Relaxed surfaces of V5B12 (C2/m)

Miller indices refer to the conventional cell with roughly a = 5.2 Å, b = 3.0 Å, c = 16.8 Å, beta = 91.7°. A slab's termination, or an adsorbate's site, needn't be the most stable one. Unless it was free, the lattice is the bulk crystal's, which may come from another functional.

A (001) slab (12 B and 5 V atoms), relaxed in r2SCAN:
17
Lattice="2.9872 0 0 -1.4936 2.5978 0 0 0 29.6335" pbc="T T F"
B 1.494 0.864 7.285
B 0 1.731 7.284
V 1.494 2.597 8.824
B 1.494 0.865 10.285
B 0 1.732 10.285
V 0 0 11.809
B 1.494 0.865 13.304
B 0 1.732 13.304
V 0 0 14.817
B 1.494 0.865 16.329
B 0 1.732 16.329
V 0 0 17.824
B 1.494 0.866 19.348
B 0 1.733 19.348
V 0 0.001 20.809
B 1.494 0.866 22.349
B 0 1.734 22.349

A (001) slab with B8V3 beyond the crystal's formula (20 B and 8 V atoms), relaxed in r2SCAN:
28
Lattice="2.9872 0 0 -1.4936 2.5978 0 0 0 40.3427" pbc="T T F"
B 1.494 0.863 7.273
B 0 1.73 7.274
V 1.494 2.596 8.811
B 1.494 0.864 10.275
B 0 1.731 10.274
V 1.494 2.596 11.794
B 1.494 0.864 13.295
B 0 1.73 13.295
V 1.494 2.594 14.8
B 1.494 0.866 16.306
B 0 1.732 16.31
V 1.494 2.592 17.778
B 1.494 0.92 19.316
B 0 1.827 19.333
B 1.494 0.295 21.01
B 0 1.201 21.027
V 1.494 2.128 22.565
B 1.494 0.39 24.033
B 0 1.256 24.036
V 1.494 2.125 25.542
B 1.494 0.392 27.048
B 0 1.258 27.048
V 1.494 2.123 28.549
B 1.494 0.391 30.069
B 0 1.258 30.068
V 1.494 2.123 31.531
B 1.494 0.392 33.069
B 0 1.259 33.069

A (001) slab with B4V beyond the crystal's formula (16 B and 6 V atoms), relaxed in r2SCAN:
22
Lattice="2.9872 0 0 -1.4936 2.5978 0 0 0 34.3258" pbc="T T F"
B 1.494 0.86 7.279
B 0 1.727 7.278
V 1.494 2.591 8.815
B 1.494 0.86 10.283
B 0 1.726 10.283
V 1.494 2.593 11.794
B 1.494 0.863 13.291
B 0 1.729 13.295
V 1.494 2.59 14.772
B 1.494 0.919 16.305
B 0 1.825 16.325
B 1.494 0.296 18.001
B 0 1.203 18.02
V 1.494 2.13 19.554
B 1.494 0.393 21.03
B 0 1.259 21.035
V 1.494 2.127 22.532
B 1.494 0.395 24.043
B 0 1.262 24.043
V 1.494 2.129 25.511
B 1.494 0.395 27.048
B 0 1.262 27.046
